Relaxed crystal structures

Li2Mo3Te4 (P-1), relaxed in r2SCAN:
{"group": "P-1", "cell": {"a": 7.407, "b": 7.486, "c": 7.538, "alpha": 96.92, "beta": 90.8, "gamma": 97.71}, "sites": [["Li", "1a", 0, 0, 0], ["Li", "1f", 0.5, 0, 0.5], ["Li", "2i", 0.0685, 0.2923, 0.4251], ["Mo", "2i", 0.2586, 0.4138, 0.0467], ["Mo", "2i", 0.425, 0.5331, 0.7651], ["Mo", "2i", 0.4567, 0.7388, 0.0856], ["Te", "2i", 0.13, 0.6929, 0.8885], ["Te", "2i", 0.2141, 0.1849, 0.7224], ["Te", "2i", 0.2824, 0.6245, 0.3935], ["Te", "2i", 0.364, 0.1203, 0.2046]]}

Na2Mo3Te4 (P-1), relaxed in r2SCAN:
{"group": "P-1", "cell": {"a": 7.526, "b": 7.668, "c": 8.257, "alpha": 98.57, "beta": 89.55, "gamma": 98.39}, "sites": [["Na", "1a", 0, 0, 0], ["Na", "1f", 0.5, 0, 0.5], ["Na", "2i", 0.0525, 0.2641, 0.4279], ["Mo", "2i", 0.2595, 0.4142, 0.0417], ["Mo", "2i", 0.4339, 0.5232, 0.7881], ["Mo", "2i", 0.4541, 0.7358, 0.0762], ["Te", "2i", 0.1377, 0.6758, 0.8894], ["Te", "2i", 0.2264, 0.1864, 0.7397], ["Te", "2i", 0.2793, 0.6248, 0.3561], ["Te", "2i", 0.368, 0.1333, 0.1924]]}

MoTe2 (P63/mmc), relaxed in r2SCANh:
{"group": "P6_3/mmc", "cell": {"a": 3.542, "c": 14.76}, "sites": [["Mo", "2c", "1/3", "2/3", 0.25], ["Te", "4f", "1/3", "2/3", 0.629]]}

Na4Mo3Te5 (P21/c), relaxed in r2SCAN:
{"group": "P2_1/c", "cell": {"a": 7.408, "b": 11.274, "c": 15.536, "beta": 89.23}, "sites": [["Mo", "4e", 0.2361, 0.9396, 0.9924], ["Mo", "4e", 0.0675, 0.0942, 0.0969], ["Mo", "4e", 0.0684, 0.1227, 0.9222], ["Te", "4e", 0.3849, 0.1719, 0.0136], ["Te", "4e", 0.8797, 0.2995, 0.0276], ["Te", "4e", 0.2558, 0.909, 0.1673], ["Te", "4e", 0.2517, 0.9573, 0.8144], ["Te", "4e", 0.2006, 0.1897, 0.2908], ["Na", "4e", 0.5247, 0.2811, 0.1806], ["Na", "4e", 0.6059, 0.3324, 0.8651], ["Na", "4e", 1.0241, 0.3954, 0.1972], ["Na", "4e", 0.208, 0.4229, -0.0397]]}

ThMo6Te8 (R-3), relaxed in r2SCAN:
{"group": "R-3", "cell": {"a": 10.139, "c": 12.734}, "sites": [["Th", "3a", 0, 0, 0], ["Mo", "18f", 0.013, 0.1594, 0.413], ["Te", "6c", 0, 0, 0.2391], ["Te", "18f", 0.3387, 0.3016, 0.4137]]}

Cs2Mo3Te4 (Pm-3m), relaxed in r2SCAN:
{"group": "Pm-3m", "cell": {"a": 8.697}, "sites": [["Mo", "6e", 0.2135, 0, 0], ["Te", "8g", 0.2261, 0.2261, 0.2261], ["Cs", "3c", 0, 0.5, 0.5], ["Cs", "1b", 0.5, 0.5, 0.5]]}

MgMo3Te4 (P-1), relaxed in r2SCAN:
{"group": "P-1", "cell": {"a": 7.393, "b": 7.488, "c": 7.464, "alpha": 97.33, "beta": 91.94, "gamma": 98.31}, "sites": [["Mg", "1a", 0, 0, 0], ["Mg", "1f", 0.5, 0, 0.5], ["Mo", "2i", 0.2583, 0.4163, 0.0459], ["Mo", "2i", 0.4253, 0.5304, 0.7603], ["Mo", "2i", 0.459, 0.7383, 0.0859], ["Te", "2i", 0.126, 0.6834, 0.8712], ["Te", "2i", 0.2082, 0.1876, 0.7062], ["Te", "2i", 0.283, 0.6234, 0.393], ["Te", "2i", 0.3582, 0.117, 0.1966]]}
